Relaxed structures: R-3m PdCoO2(01-12) on F-43m CdTe(110)

7 cells of PdCoO2(01-12) on 4 of CdTe(110), with [4-1-3-1] along [1-1-2]; the film is strained by +4.2% and −4.4% in the plane and +0.3% along its normal. The learned potential PET-MAD placed the film on the substrate, for up to three pairs of terminations. DFT then relaxed up to 6 Å on each side of the interface, with the rest of the substrate held and the rest of the film rigid, and the same atoms of each slab alone.

The interface (40 Cd, 35 Co, 70 O, 35 Pd and 40 Te atoms), relaxed in r2SCAN+rVV10:
220
Lattice="4.6152 6.5269 0 -13.8457 6.5269 0 0 0 48" pbc="T T F"
Te -9.233 5.041 7.328
Te -4.618 5.041 7.328
Te -0.002 5.041 7.328
Te -9.233 11.568 7.328
Cd -6.927 3.733 8.134
Cd -2.311 3.733 8.134
Cd 2.304 3.733 8.134
Cd -6.927 10.26 8.134
Cd -9.232 6.459 9.748
Cd -4.616 6.459 9.748
Cd -0.001 6.459 9.748
Cd -9.232 12.986 9.748
Te -2.31 1.579 9.876
Te -11.541 8.105 9.876
Te -6.926 8.105 9.876
Te -2.31 8.105 9.876
Cd -6.923 3.263 12.138
Cd -2.308 3.264 12.138
Cd 2.308 3.264 12.138
Te -9.23 4.895 12.138
Te -4.615 4.895 12.138
Te 0 4.895 12.138
Cd -6.923 9.79 12.138
Te -9.23 11.422 12.138
Cd 0 0 14.446
Te -2.308 1.632 14.446
Cd -9.23 6.527 14.446
Cd -4.615 6.527 14.446
Cd 0 6.527 14.446
Te -11.538 8.159 14.446
Te -6.923 8.159 14.446
Te -2.308 8.159 14.446
Cd -6.923 3.264 16.753
Cd -2.308 3.264 16.753
Cd 2.308 3.264 16.753
Te -9.23 4.895 16.753
Te -4.615 4.895 16.753
Te 0 4.895 16.753
Cd -6.923 9.79 16.753
Te -9.23 11.422 16.753
Cd 0 0 19.061
Te -2.308 1.632 19.061
Cd -9.23 6.527 19.061
Cd -4.615 6.527 19.061
Cd 0 6.527 19.061
Te -11.538 8.159 19.061
Te -6.923 8.159 19.061
Te -2.308 8.159 19.061
Cd -6.923 3.263 21.369
Cd -2.308 3.264 21.369
Cd 2.308 3.263 21.369
Te -9.23 4.895 21.369
Te -4.615 4.895 21.369
Te 0 4.895 21.369
Cd -6.923 9.79 21.369
Te -9.23 11.422 21.369
Cd 0 0 23.676
Te -2.308 1.632 23.676
Cd -9.23 6.527 23.676
Cd -4.615 6.527 23.676
Cd 0 6.527 23.676
Te -11.538 8.159 23.676
Te -6.923 8.159 23.676
Te -2.308 8.159 23.676
Te -4.761 4.68 25.85
Cd -6.871 10.046 25.805
Cd -2.314 3.268 25.953
Te -0.006 4.886 26.009
Te -9.09 5.043 26.002
Cd -11.51 9.76 26.029
Te -9.244 11.5 26.03
Cd -2.456 9.616 26.069
Cd -8.464 6.871 28.027
Te -3.477 7.89 28.125
Cd 0.104 0.298 28.186
Te -6.177 8.647 28.189
Te -2.53 1.754 28.257
Te -11.156 8.107 28.275
Cd 0.183 6.015 28.54
Cd -4.726 5.165 28.589
O -6.943 3.501 30.132
O -1.033 4.401 30.059
O -7.647 6.24 30.096
O -1.618 7.123 30.117
O -8.953 11.871 30.101
O -0.275 1.54 30.211
O -8.304 9.075 30.179
Co -1.719 2.712 30.621
Co -3.018 8.353 30.616
Pd -5.074 3.679 30.749
Co -8.284 4.614 30.731
Pd 0.842 4.616 30.741
Co -2.344 5.53 30.717
Pd -11.671 5.571 30.745
Pd -5.732 6.487 30.721
Co -8.982 7.446 30.749
Co -9.627 10.23 30.728
Co 3.565 6.48 30.779
Pd 0.216 7.429 30.82
Pd -12.282 8.382 30.837
Pd -6.422 9.34 30.771
O -3.134 3.884 31.224
O -9.751 5.781 31.244
O -3.791 6.716 31.224
O -4.456 9.504 31.225
O 2.768 4.846 31.256
O 2.147 7.644 31.293
O -10.375 8.605 31.315
O -1.234 2.888 32.493
O -7.843 4.745 32.522
O -1.908 5.663 32.519
O -8.485 7.533 32.541
O -2.556 8.473 32.489
O -9.155 10.356 32.528
O 4.035 6.599 32.558
Co -3.305 6.838 33.047
Co -1.979 1.254 33.079
Pd 0.641 3.106 33.083
Co -2.648 4.028 33.05
Pd -5.951 4.973 33.081
Co 3.275 4.971 33.078
Co -9.245 5.9 33.066
Pd -0.022 5.893 33.089
Pd -12.539 6.837 33.093
Pd -6.599 7.763 33.072
Co -9.886 8.711 33.094
Pd -0.68 8.709 33.078
Co -3.96 9.624 33.051
Pd -7.264 10.572 33.075
O -3.394 2.402 33.615
O -4.056 5.199 33.614
O 1.874 6.137 33.625
O -10.643 7.07 33.621
O -4.706 7.995 33.606
O -11.308 9.86 33.624
O -5.372 10.789 33.612
O -1.488 1.366 34.896
O -2.148 4.16 34.878
O -8.741 6.024 34.886
O -2.807 6.958 34.877
O -9.398 8.824 34.903
O -3.466 9.753 34.878
O -10.06 11.62 34.889
Pd 0.402 1.592 35.43
Co -2.896 2.522 35.43
Pd -6.191 3.457 35.43
Pd -0.258 4.389 35.43
Co -3.556 5.319 35.43
Pd -6.851 6.254 35.43
Co 2.378 6.252 35.43
Co -10.149 7.184 35.43
Pd -0.917 7.187 35.43
Co -4.215 8.117 35.43
Pd -7.51 9.051 35.43
Co -10.808 9.981 35.43
Co -4.875 10.914 35.43
Pd -8.169 11.849 35.43
O -4.303 3.682 35.972
O 1.631 4.615 35.972
O -10.896 5.547 35.972
O -4.962 6.479 35.972
O 0.972 7.412 35.972
O -11.555 8.344 35.972
O -5.621 9.277 35.972
O -2.401 2.64 37.242
O -8.994 4.505 37.242
O -3.06 5.437 37.242
O 2.874 6.37 37.242
O -9.653 7.302 37.242
O -3.719 8.235 37.242
O -10.312 10.099 37.242
Pd -0.507 2.865 37.767
Co -3.802 3.801 37.797
Pd -7.1 4.729 37.767
Co 2.132 4.733 37.797
Co -10.395 5.666 37.797
Pd -1.166 5.662 37.767
Pd -13.693 6.594 37.767
Co -4.461 6.598 37.797
Pd -7.759 7.527 37.767
Co 1.473 7.531 37.797
Co -11.054 8.463 37.797
Pd -1.825 8.459 37.767
Co -5.12 9.396 37.797
Pd -8.418 10.324 37.767
O -4.548 2.162 38.321
O 1.386 3.095 38.321
O -5.207 4.959 38.321
O 0.727 5.892 38.321
O -11.8 6.824 38.321
O -5.866 7.757 38.321
O -6.526 10.554 38.321
O -3.334 3.909 39.642
O 2.6 4.842 39.642
O -9.927 5.774 39.642
O -3.993 6.707 39.642
O 1.94 7.639 39.642
O -10.587 8.572 39.642
O -4.653 9.504 39.642
Pd -0.728 1.331 40.074
Co -4.16 2.26 40.117
Co 1.774 3.193 40.117
Pd -1.387 4.128 40.074
Co -4.82 5.058 40.117
Pd -7.98 5.993 40.074
Co 1.114 5.99 40.117
Co -11.413 6.923 40.117
Pd -2.046 6.926 40.074
Co -5.479 7.855 40.117
Pd -8.64 8.791 40.074
Pd -2.706 9.723 40.074
Co -6.138 10.652 40.117
Pd -9.299 11.588 40.074
O -5.475 3.438 40.679
O 0.459 4.37 40.679
O -6.134 6.235 40.679
O -0.201 7.167 40.679
O -12.728 8.1 40.679
O -6.794 9.032 40.679
O -7.453 11.829 40.679

The strained slab of R-3m PdCoO2(01-12) alone (35 Co, 70 O and 35 Pd atoms), relaxed in r2SCAN+rVV10:
140
Lattice="4.6152 6.5269 0 -13.8457 6.5269 0 0 0 24" pbc="T T F"
O -0.295 1.627 6.764
O -6.888 3.492 6.764
O -0.954 4.424 6.764
O -7.547 6.289 6.764
O -1.613 7.222 6.764
O -8.206 9.086 6.764
O -8.866 11.884 6.764
Co -1.62 2.802 7.316
Co -8.213 4.666 7.316
Co -2.279 5.599 7.316
Co 3.655 6.531 7.316
Co -8.872 7.464 7.316
Co -2.938 8.396 7.316
Co -9.532 10.261 7.316
Pd -5.039 3.739 7.357
Pd 0.894 4.672 7.357
Pd -11.633 5.604 7.357
Pd -5.699 6.536 7.357
Pd 0.235 7.469 7.357
Pd -12.292 8.401 7.357
Pd -6.358 9.334 7.357
O -2.44 1.153 7.809
O -3.099 3.951 7.809
O 2.834 4.883 7.809
O -9.692 5.815 7.809
O -3.759 6.748 7.809
O -10.352 8.613 7.809
O -4.418 9.545 7.809
O -1.221 2.902 9.113
O -7.814 4.767 9.113
O -1.88 5.7 9.113
O 4.054 6.632 9.113
O -8.473 7.564 9.113
O -2.539 8.497 9.113
O -9.133 10.362 9.113
Co -1.97 1.265 9.635
Co -2.629 4.062 9.635
Co 3.305 4.995 9.635
Co -9.223 5.927 9.635
Co -3.289 6.859 9.635
Co -9.882 8.724 9.635
Co -3.948 9.657 9.635
Pd 0.667 3.132 9.658
Pd -5.926 4.997 9.658
Pd 0.008 5.93 9.658
Pd -12.52 6.862 9.659
Pd -6.586 7.795 9.658
Pd -0.652 8.727 9.658
Pd -7.245 10.592 9.658
O -3.377 2.426 10.186
O -4.036 5.223 10.186
O 1.898 6.155 10.186
O -10.629 7.088 10.186
O -4.696 8.02 10.186
O -11.289 9.885 10.186
O -5.355 10.817 10.186
O -1.474 1.384 11.46
O -2.133 4.181 11.46
O -8.726 6.046 11.46
O -2.793 6.978 11.46
O -9.386 8.843 11.46
O -3.452 9.775 11.46
O -10.045 11.64 11.46
Pd 0.417 1.613 12.001
Co -2.881 2.543 12.001
Pd -6.176 3.478 12.001
Pd -0.242 4.41 12.001
Co -3.54 5.34 12.001
Pd -6.835 6.275 12.001
Co 2.393 6.273 12.001
Co -10.134 7.205 12.001
Pd -0.902 7.207 12.001
Co -4.2 8.137 12.001
Pd -7.495 9.072 12.001
Co -10.793 10.002 12.001
Co -4.859 10.935 12.001
Pd -8.154 11.87 12.001
O -4.287 3.703 12.543
O 1.647 4.636 12.543
O -10.88 5.568 12.543
O -4.946 6.5 12.543
O 0.988 7.433 12.543
O -11.54 8.365 12.543
O -5.606 9.297 12.543
O -2.385 2.661 13.813
O -8.978 4.526 13.813
O -3.045 5.458 13.813
O 2.889 6.391 13.813
O -9.638 7.323 13.813
O -3.704 8.255 13.813
O -10.297 10.12 13.813
Pd -0.491 2.885 14.338
Pd -7.084 4.75 14.338
Pd -1.151 5.683 14.338
Pd -13.678 6.615 14.338
Pd -7.744 7.547 14.338
Pd -1.81 8.48 14.338
Pd -8.403 10.345 14.338
Co -3.786 3.822 14.368
Co 2.147 4.754 14.368
Co -10.38 5.687 14.368
Co -4.446 6.619 14.368
Co 1.488 7.551 14.368
Co -11.039 8.484 14.368
Co -5.105 9.416 14.368
O -4.532 2.183 14.892
O 1.402 3.115 14.892
O -5.192 4.98 14.892
O 0.742 5.913 14.892
O -11.785 6.845 14.892
O -5.851 7.778 14.892
O -6.51 10.575 14.892
O -3.319 3.93 16.212
O 2.615 4.863 16.212
O -9.912 5.795 16.212
O -3.978 6.728 16.212
O 1.956 7.66 16.212
O -10.571 8.592 16.212
O -4.637 9.525 16.212
Pd -0.712 1.352 16.644
Pd -1.372 4.149 16.644
Pd -7.965 6.014 16.644
Pd -2.031 6.947 16.644
Pd -8.624 8.811 16.644
Pd -2.69 9.744 16.644
Pd -9.283 11.609 16.644
Co -4.145 2.281 16.688
Co 1.789 3.214 16.688
Co -4.804 5.079 16.688
Co 1.13 6.011 16.688
Co -11.397 6.943 16.688
Co -5.463 7.876 16.688
Co -6.123 10.673 16.688
O -5.46 3.458 17.249
O 0.474 4.391 17.249
O -6.119 6.255 17.249
O -0.185 7.188 17.249
O -12.712 8.12 17.249
O -6.778 9.053 17.249
O -7.438 11.85 17.249
